Relaxed crystal structures

AlHfTaO6 (P-31c), relaxed in PBE:
{"group": "P-31c", "cell": {"a": 5.059, "c": 8.902}, "sites": [["Ta", "2b", 0, 0, 0], ["Hf", "2c", "1/3", "2/3", 0.25], ["Al", "2d", "2/3", "1/3", 0.25], ["O", "12i", 0.3394, 0.0233, 0.129]]}

AlZrTaO6 (Fdd2), relaxed in PBE:
{"group": "Fdd2", "cell": {"a": 5.48, "b": 10.097, "c": 16.478}, "sites": [["Zr", "8a", 0, 0, 0], ["Al", "8a", 0, 0, 0.3335], ["Ta", "8a", 0, 0, 0.6674], ["O", "16b", 0.9994, 0.2135, -0.0006], ["O", "16b", 0.9951, 0.1927, 0.3348], ["O", "16b", 0.0032, 0.2033, 0.6635]]}

AlHfTaO6 (P-1), relaxed in PBE:
{"group": "P-1", "cell": {"a": 4.669, "b": 5.657, "c": 7.824, "alpha": 77.61, "beta": 90.25, "gamma": 90.31}, "sites": [["Hf", "1a", 0, 0, 0], ["Hf", "1e", 0.5, 0.5, 0], ["Ta", "2i", -0.0113, 0.2246, 0.3456], ["Al", "2i", 0.5069, 0.7147, 0.3369], ["O", "2i", 0.2037, 0.2476, 0.1197], ["O", "2i", 0.3001, 0.7449, 0.1235], ["O", "2i", 0.232, 0.8961, 0.4425], ["O", "2i", 0.2813, 0.3941, 0.4488], ["O", "2i", 0.2349, 0.0306, 0.7645], ["O", "2i", 0.2637, 0.5224, 0.765]]}

AlTaO4 (P2/c), relaxed in PBE:
{"group": "P2/c", "cell": {"a": 5.364, "b": 5.369, "c": 5.563, "beta": 118.72}, "sites": [["Ta", "2e", 0, 0.8582, 0.25], ["Al", "2f", 0.5, 0.3831, 0.25], ["O", "4g", 0.2088, 0.8698, 0.6654], ["O", "4g", 0.6998, 0.3795, 0.6575]]}

AlTiTaO6 (Fdd2), relaxed in PBE:
{"group": "Fdd2", "cell": {"a": 5.363, "b": 9.779, "c": 16.082}, "sites": [["Ti", "8a", 0, 0, 0], ["Al", "8a", 0, 0, 0.3337], ["Ta", "8a", 0, 0, 0.6679], ["O", "16b", 0.9984, 0.2071, 0.0016], ["O", "16b", 0.0007, 0.1972, 0.3336], ["O", "16b", -0.0008, 0.2085, 0.6675]]}

AlTaO4 (C2), relaxed in PBE:
{"group": "C2", "cell": {"a": 5.378, "b": 16.146, "c": 5.553, "beta": 118.87}, "sites": [["Ta", "2a", 0, 0.994, 0], ["Ta", "2b", 0, 0.0856, 0.5], ["Al", "2a", 0, 0.6747, 0], ["Ta", "2b", 0, 0.7583, 0.5], ["Al", "2a", 0, 0.3322, 0], ["Al", "2b", 0, 0.4134, 0.5], ["O", "4c", 0.2123, 0.9991, 0.4201], ["O", "4c", 0.2058, 0.0849, 0.9145], ["O", "4c", 0.1975, 0.6681, 0.3963], ["O", "4c", 0.21, 0.7523, 0.9172], ["O", "4c", 0.2007, 0.3359, 0.4104], ["O", "4c", 0.1987, 0.416, 0.9054]]}
